Relaxed structures: BaCuSnSb

In BaCuSnSb, every Cu atom was replaced by Mn, Ni or Ag. Each began in the structure of BaCuSnSb, and the atoms and the lattice relaxed within its symmetry.

BaCuSnSb (Cmcm), relaxed in HSE06:
{"group": "Cmcm", "cell": {"a": 4.765, "b": 19.045, "c": 4.896}, "sites": [["Ba", "4c", 0, 0.1033, 0.25], ["Cu", "4c", 0, 0.3211, 0.25], ["Sb", "4c", 0, 0.4608, 0.25], ["Sn", "4c", 0, 0.2495, 0.75]]}

BaMnSnSb (Cmcm), spin-polarized, relaxed in PBEsol:
{"group": "Cmcm", "cell": {"a": 4.9, "b": 18.061, "c": 4.954}, "sites": [["Ba", "4c", 0, 0.0988, 0.25], ["Mn", "4c", 0, 0.3046, 0.25], ["Sb", "4c", 0, 0.4458, 0.25], ["Sn", "4c", 0, 0.2532, 0.75]]}

BaMnSnSb (Cmcm), spin-polarized, relaxed in HSE06:
{"group": "Cmcm", "cell": {"a": 5.039, "b": 18.997, "c": 5.149}, "sites": [["Ba", "4c", 0, 0.1033, 0.25], ["Mn", "4c", 0, 0.3178, 0.25], ["Sb", "4c", 0, 0.4646, 0.25], ["Sn", "4c", 0, 0.2518, 0.75]]}

BaNiSnSb (Cmcm), relaxed in PBEsol:
{"group": "Cmcm", "cell": {"a": 4.737, "b": 18.287, "c": 4.681}, "sites": [["Ba", "4c", 0, 0.1036, 0.25], ["Ni", "4c", 0, 0.3121, 0.25], ["Sb", "4c", 0, 0.4477, 0.25], ["Sn", "4c", 0, 0.2509, 0.75]]}

BaNiSnSb (Cmcm), relaxed in HSE06:
{"group": "Cmcm", "cell": {"a": 4.81, "b": 18.419, "c": 4.698}, "sites": [["Ba", "4c", 0, 0.1024, 0.75], ["Ni", "4c", 0, 0.3104, 0.75], ["Sb", "4c", 0, 0.4473, 0.75], ["Sn", "4c", 0, 0.2521, 0.25]]}

BaAgSnSb (Cmcm), relaxed in PBEsol:
{"group": "Cmcm", "cell": {"a": 4.788, "b": 19.542, "c": 4.94}, "sites": [["Ag", "4c", 0, 0.3233, 0.75], ["Ba", "4c", 0, 0.1035, 0.75], ["Sb", "4c", 0, 0.4626, 0.75], ["Sn", "4c", 0, 0.2516, 0.25]]}

BaAgSnSb (Cmcm), relaxed in HSE06:
{"group": "Cmcm", "cell": {"a": 4.854, "b": 19.913, "c": 4.998}, "sites": [["Ag", "4c", 0, 0.3253, 0.25], ["Ba", "4c", 0, 0.1018, 0.25], ["Sb", "4c", 0, 0.4652, 0.25], ["Sn", "4c", 0, 0.2498, 0.75]]}

BaAgSnSb (Cmcm), held on the lattice of BaCuSnSb, relaxed in r2SCAN:
{"group": "Cmcm", "cell": {"a": 4.808, "b": 18.848, "c": 4.863}, "sites": [["Ag", "4c", 0, 0.3221, 0.25], ["Ba", "4c", 0, 0.1038, 0.25], ["Sb", "4c", 0, 0.463, 0.25], ["Sn", "4c", 0, 0.2506, 0.75]]}

BaAgSnSb (Cmcm), held on the lattice of BaCuSnSb, relaxed in PBEsol:
{"group": "Cmcm", "cell": {"a": 4.731, "b": 18.558, "c": 4.82}, "sites": [["Ag", "4c", 0, 0.3222, 0.25], ["Ba", "4c", 0, 0.1044, 0.25], ["Sb", "4c", 0, 0.4628, 0.25], ["Sn", "4c", 0, 0.2509, 0.75]]}

BaAgSnSb (Cmcm), held on the lattice of BaCuSnSb, relaxed in HSE06:
{"group": "Cmcm", "cell": {"a": 4.765, "b": 19.041, "c": 4.896}, "sites": [["Ag", "4c", 0, 0.3247, 0.25], ["Ba", "4c", 0, 0.1028, 0.25], ["Sb", "4c", 0, 0.4651, 0.25], ["Sn", "4c", 0, 0.2503, 0.75]]}
